Relaxed structures from a DFT study of these cases:
- Au (Fm-3m)
- pseudomorphic Au on bare TaC(100)

They can include metastable forms and reference structures, such as a clean host or a free molecule. Learned potentials proposed many of the starting structures, and made any amorphous part.

Whole layers (AuC8Ta8), relaxed in r2SCAN+rVV10 with the first 4 atoms held:
17
Lattice="2.6203 -1.7468 0 1.7468 2.6203 0 0 0 37.6" pbc="T T F"
Ta 0 0 2
C 2.184 0.437 2
C 0 0 4.227
Ta 2.184 0.437 4.227
Ta 0 0 6.464
C 2.184 0.437 6.451
C 0 0 8.662
Ta 2.184 0.437 8.704
Ta 0 0 10.884
C 2.184 0.437 10.924
C 0 0 13.126
Ta 2.184 0.437 13.134
Ta 0 0 15.331
C 2.184 0.437 15.382
Ta 2.184 0.437 17.511
C 0 0 17.581
Au 0 0 19.774

Whole layers (AuC8Ta8), relaxed in r2SCAN+rVV10 with the first 4 atoms held:
17
Lattice="2.6203 -1.7468 0 1.7468 2.6203 0 0 0 37.6" pbc="T T F"
Ta 0 0 2
C 2.184 0.437 2
C 0 0 4.227
Ta 2.184 0.437 4.227
Ta 0 0 6.467
C 2.184 0.437 6.451
C 0 0 8.666
Ta 2.184 0.437 8.701
Ta 0 0 10.887
C 2.184 0.437 10.928
C 0 0 13.126
Ta 2.184 0.437 13.157
Ta 0 0 15.36
C 2.184 0.437 15.397
C 0 0 17.595
Ta 2.184 0.437 17.57
Au 2.184 0.437 20.27

Whole layers (AuC8Ta8), relaxed in r2SCAN+rVV10 with the first 4 atoms held:
17
Lattice="2.6203 -1.7468 0 1.7468 2.6203 0 0 0 37.6" pbc="T T F"
Ta 0 0 2
C 2.184 0.437 2
C 0 0 4.227
Ta 2.184 0.437 4.227
Ta 0 0 6.463
C 2.184 0.437 6.452
C 0 0 8.663
Ta 2.184 0.436 8.702
Ta 0.001 0 10.887
C 2.184 0.436 10.923
C 0.001 -0.001 13.126
Ta 2.185 0.436 13.141
Ta 0.002 -0.001 15.348
C 2.185 0.436 15.391
C 0.002 -0.001 17.575
Ta 2.185 0.436 17.557
Au 1.312 -0.874 19.993

Whole layers (AuC8Ta8), relaxed in PBEsol with the first 4 atoms held:
17
Lattice="2.6203 -1.7468 0 1.7468 2.6203 0 0 0 37.6" pbc="T T F"
Ta 0 0 2
C 2.184 0.437 2
C 0 0 4.227
Ta 2.184 0.437 4.227
Ta 0 0 6.449
C 2.184 0.437 6.439
C 0 0 8.645
Ta 2.184 0.437 8.675
Ta 0 0 10.858
C 2.184 0.437 10.892
C 0 0 13.085
Ta 2.184 0.437 13.11
Ta 0 0 15.305
C 2.184 0.437 15.338
C 0 0 17.537
Ta 2.184 0.437 17.5
Au 2.184 0.437 20.19

Whole layers (AuC8Ta8), relaxed in rev-vdW-DF2 with the first 4 atoms held:
17
Lattice="2.6203 -1.7468 0 1.7468 2.6203 0 0 0 37.6" pbc="T T F"
Ta 0 0 2
C 2.184 0.437 2
C 0 0 4.227
Ta 2.184 0.437 4.227
Ta 0 0 6.47
C 2.184 0.437 6.459
C 0 0 8.68
Ta 2.184 0.437 8.714
Ta 0 0 10.908
C 2.184 0.437 10.947
C 0 0 13.153
Ta 2.184 0.437 13.182
Ta 0 0 15.392
C 2.184 0.437 15.426
C 0 0 17.639
Ta 2.184 0.437 17.604
Au 2.184 0.437 20.33

Whole layers (AuC8Ta8), relaxed in RPBE with the first 4 atoms held:
17
Lattice="2.6203 -1.7468 0 1.7468 2.6203 0 0 0 37.6" pbc="T T F"
Ta 0 0 2
C 2.184 0.437 2
C 0 0 4.227
Ta 2.184 0.437 4.227
Ta 0 0 6.496
C 2.184 0.437 6.486
C 0 0 8.725
Ta 2.184 0.437 8.765
Ta 0 0 10.974
C 2.184 0.437 11.02
C 0 0 13.243
Ta 2.184 0.437 13.276
Ta 0 0 15.506
C 2.184 0.437 15.541
Ta 2.184 0.437 17.732
C 0 0 17.775
Au 2.184 0.437 20.528

Whole layers (Au2C8Ta8), relaxed in r2SCAN+rVV10 with the first 4 atoms held:
18
Lattice="2.6203 -1.7468 0 1.7468 2.6203 0 0 0 37.6" pbc="T T F"
Ta 0 0 2
C 2.184 0.437 2
C 0 0 4.227
Ta 2.184 0.437 4.227
Ta 0 0 6.461
C 2.184 0.436 6.453
C 0.001 0 8.662
Ta 2.184 0.436 8.705
Ta 0.001 -0.001 10.882
C 2.184 0.436 10.925
C 0.001 -0.001 13.132
Ta 2.185 0.436 13.136
Ta 0.001 -0.001 15.345
C 2.185 0.436 15.373
Ta 2.185 0.436 17.515
C 0.001 -0.001 17.628
Au 0.874 1.31 19.964
Au 1.311 -0.874 21.661

Whole layers (Au2C8Ta8), relaxed in r2SCAN+rVV10 with the first 4 atoms held:
18
Lattice="2.6203 -1.7468 0 1.7468 2.6203 0 0 0 37.6" pbc="T T F"
Ta 0 0 2
C 2.184 0.437 2
C 0 0 4.227
Ta 2.184 0.437 4.227
Ta 0 0 6.46
C 2.184 0.437 6.453
C 0 0 8.662
Ta 2.184 0.437 8.703
Ta 0 0 10.884
C 2.184 0.437 10.921
C 0 0 13.125
Ta 2.184 0.437 13.127
Ta 0 0 15.328
C 2.184 0.437 15.382
Ta 2.184 0.437 17.489
C 0 0 17.572
Au 0 0 19.744
Au 2.184 0.437 21.428

Whole layers (Au2C8Ta8), relaxed in PBEsol with the first 4 atoms held:
18
Lattice="2.6203 -1.7468 0 1.7468 2.6203 0 0 0 37.6" pbc="T T F"
Ta 0 0 2
C 2.184 0.437 2
C 0 0 4.227
Ta 2.184 0.437 4.227
Ta 0 0 6.444
C 2.184 0.436 6.442
C 0.001 -0.001 8.643
Ta 2.184 0.436 8.678
Ta 0.001 -0.001 10.859
C 2.185 0.436 10.888
C 0.002 -0.001 13.088
Ta 2.185 0.435 13.086
Ta 0.002 -0.002 15.284
C 2.186 0.435 15.332
Ta 2.186 0.435 17.441
C 0.002 -0.001 17.503
Au 1.752 2.616 19.64
Au 2.189 0.432 21.298

Whole layers (Au2C8Ta8), relaxed in rev-vdW-DF2 with the first 4 atoms held:
18
Lattice="2.6203 -1.7468 0 1.7468 2.6203 0 0 0 37.6" pbc="T T F"
Ta 0 0 2
C 2.184 0.437 2
C 0 0 4.227
Ta 2.184 0.437 4.227
Ta 0 0 6.464
C 2.183 0.437 6.461
C 2.62 -1.747 8.676
Ta 2.183 0.437 8.715
Ta 2.62 -1.747 10.906
C 2.183 0.437 10.94
C 2.62 -1.747 13.152
Ta 2.183 0.437 13.154
Ta 0 0 15.363
C 2.183 0.436 15.414
Ta 2.184 0.437 17.533
C 0 0 17.613
Au 0 0 19.792
Au 2.184 0.436 21.529

Whole layers (Au2C8Ta8), relaxed in RPBE with the first 4 atoms held:
18
Lattice="2.6203 -1.7468 0 1.7468 2.6203 0 0 0 37.6" pbc="T T F"
Ta 0 0 2
C 2.184 0.437 2
C 0 0 4.227
Ta 2.184 0.437 4.227
Ta 0.001 0 6.49
C 2.184 0.437 6.487
C 0.002 0 8.722
Ta 2.185 0.436 8.764
Ta 0.002 0 10.97
C 2.186 0.436 11.013
C 0.003 -0.001 13.242
Ta 2.187 0.436 13.25
Ta 0.004 -0.001 15.474
C 2.188 0.436 15.526
Ta 2.188 0.436 17.659
C 0.005 -0.001 17.773
Au 0.003 0.001 20
Au 2.187 0.437 21.818

Whole layers (Au3C8Ta8), relaxed in r2SCAN+rVV10 with the first 4 atoms held:
19
Lattice="2.6203 -1.7468 0 1.7468 2.6203 0 0 0 37.6" pbc="T T F"
Ta 0 0 2
C 2.184 0.437 2
C 0 0 4.227
Ta 2.184 0.437 4.227
Ta 0 0 6.457
C 2.184 0.437 6.452
C 0.001 0.001 8.659
Ta 2.184 0.437 8.702
Ta 0.001 0.001 10.883
C 2.184 0.438 10.918
C 0.001 0.001 13.124
Ta 2.185 0.438 13.119
Ta 0.001 0.001 15.33
C 2.185 0.438 15.376
Ta 2.185 0.438 17.498
C 0.002 0.002 17.558
Au 1.748 2.619 19.733
Au 2.185 0.436 21.511
Au 0.001 0 23.217

Whole layers (Au3C8Ta8), relaxed in PBEsol with the first 4 atoms held:
19
Lattice="2.6203 -1.7468 0 1.7468 2.6203 0 0 0 37.6" pbc="T T F"
Ta 0 0 2
C 2.184 0.437 2
C 0 0 4.227
Ta 2.184 0.437 4.227
Ta 2.62 -1.745 6.442
C 2.183 0.439 6.44
C 2.619 -1.743 8.64
Ta 2.183 0.441 8.677
Ta 2.619 -1.741 10.858
C 2.182 0.443 10.884
C 2.618 -1.739 13.085
Ta 2.182 0.444 13.079
Ta 2.618 -1.737 15.284
C 2.181 0.446 15.324
Ta 2.181 0.448 17.447
C 2.618 -1.736 17.493
Au 2.615 -1.724 19.631
Au 2.177 0.461 21.391
Au 2.614 -1.722 23.059

Whole layers (Au3C8Ta8), relaxed in rev-vdW-DF2 with the first 4 atoms held:
19
Lattice="2.6203 -1.7468 0 1.7468 2.6203 0 0 0 37.6" pbc="T T F"
Ta 0 0 2
C 2.184 0.437 2
C 0 0 4.227
Ta 2.184 0.437 4.227
Ta 2.62 -1.746 6.462
C 2.184 0.437 6.459
C 2.62 -1.746 8.673
Ta 2.183 0.438 8.714
Ta 2.62 -1.745 10.905
C 2.183 0.438 10.937
Ta 2.183 0.439 13.147
C 2.62 -1.745 13.15
Ta 2.62 -1.744 15.363
C 2.183 0.439 15.407
Ta 2.183 0.44 17.54
C 2.62 -1.744 17.6
Au 0 0 19.784
Au 2.183 0.438 21.603
Au 2.62 -1.745 23.357

Whole layers (Au3C8Ta8), relaxed in RPBE with the first 4 atoms held:
19
Lattice="2.6203 -1.7468 0 1.7468 2.6203 0 0 0 37.6" pbc="T T F"
Ta 0 0 2
C 2.184 0.437 2
C 0 0 4.227
Ta 2.184 0.437 4.227
Ta 0 0.001 6.488
C 2.183 0.437 6.486
C 2.62 -1.746 8.718
Ta 2.183 0.438 8.764
Ta 2.62 -1.745 10.969
C 2.183 0.438 11.01
C 2.62 -1.745 13.24
Ta 2.183 0.438 13.243
Ta 2.62 -1.745 15.475
C 2.183 0.439 15.519
Ta 2.183 0.439 17.664
C 2.62 -1.744 17.756
Au 2.62 -1.744 19.991
Au 2.183 0.44 21.893
Au 2.619 -1.743 23.735
